Relaxed point defects in YCaSrKTe4 (R3m)

Each is one defect in a periodic cell, named by the atoms that it adds and removes. Nearby atoms may have rearranged, and its site needn't be the most stable one. Unless it was free, the lattice is the bulk crystal's, which may come from another functional.

One Te vacancy (Ca8K8Sr8Te31Y8), relaxed in r2SCAN+rVV10:
63
Lattice="-2.2831 11.8633 0 11.4155 3.9544 0 15.9817 -1.3181 -15.6172" pbc="T T T"
Y 18.259 2.626 -15.596
Y 22.843 2.627 -15.607
Y 15.994 6.591 -15.602
Y 20.543 6.582 -15.6
Y 25.119 6.583 -15.6
Y 18.283 10.526 -15.607
Y 22.828 10.549 -15.602
Y 13.709 10.553 -15.589
Te 15.978 1.326 -13.811
Te 20.562 1.307 -13.824
Te 13.689 5.279 -13.816
Te 18.257 5.266 -13.816
Te 22.833 5.263 -13.816
Te 15.995 9.227 -13.809
Te 20.557 9.214 -13.808
Te 22.84 13.186 -13.808
Ca 13.698 0.022 -11.871
Ca 11.429 3.943 -11.867
Ca 20.543 3.922 -11.909
Ca 15.935 3.985 -11.869
Ca 13.716 7.908 -11.868
Ca 18.249 7.898 -11.872
Ca 16.009 11.886 -11.907
Ca 20.551 11.865 -11.888
Te 13.695 2.63 -10.179
Te 18.21 2.669 -10.241
Te 20.546 6.52 -10.242
Te 11.395 6.603 -10.177
Te 15.986 6.599 -10.179
Te 9.133 10.524 -10.177
Te 13.758 10.584 -10.242
Te 18.286 10.555 -10.178
Sr 9.126 5.073 -8.229
Sr 6.678 9.327 -8.231
Sr 11.585 9.334 -8.228
Sr 11.426 1.335 -8.001
Sr 13.7 5.272 -8.013
Sr 18.269 5.271 -7.971
Sr 15.973 9.211 -8.002
Sr 13.703 13.18 -7.971
Te 6.916 4.041 -6.21
Te 15.974 3.959 -6.193
Te 11.333 4.051 -6.218
Te 13.575 7.933 -6.219
Te 6.914 11.749 -6.219
Te 11.375 11.763 -6.209
Te 16.114 11.865 -6.219
K 9.131 2.586 -4.079
K 4.557 2.665 -4.1
K 4.557 10.55 -4.064
K 13.741 10.572 -4.079
K 11.385 14.494 -4.099
K 6.759 6.529 -3.936
K 11.531 6.526 -3.939
K 9.14 10.658 -3.934
Te 2.305 1.307 -1.582
Te 4.552 5.261 -1.582
Te 9.14 5.276 -1.611
Te 2.282 9.223 -1.604
Te 6.85 9.227 -1.601
Te 11.412 9.227 -1.608
Te 4.567 13.184 -1.6
Te 9.134 13.203 -1.578
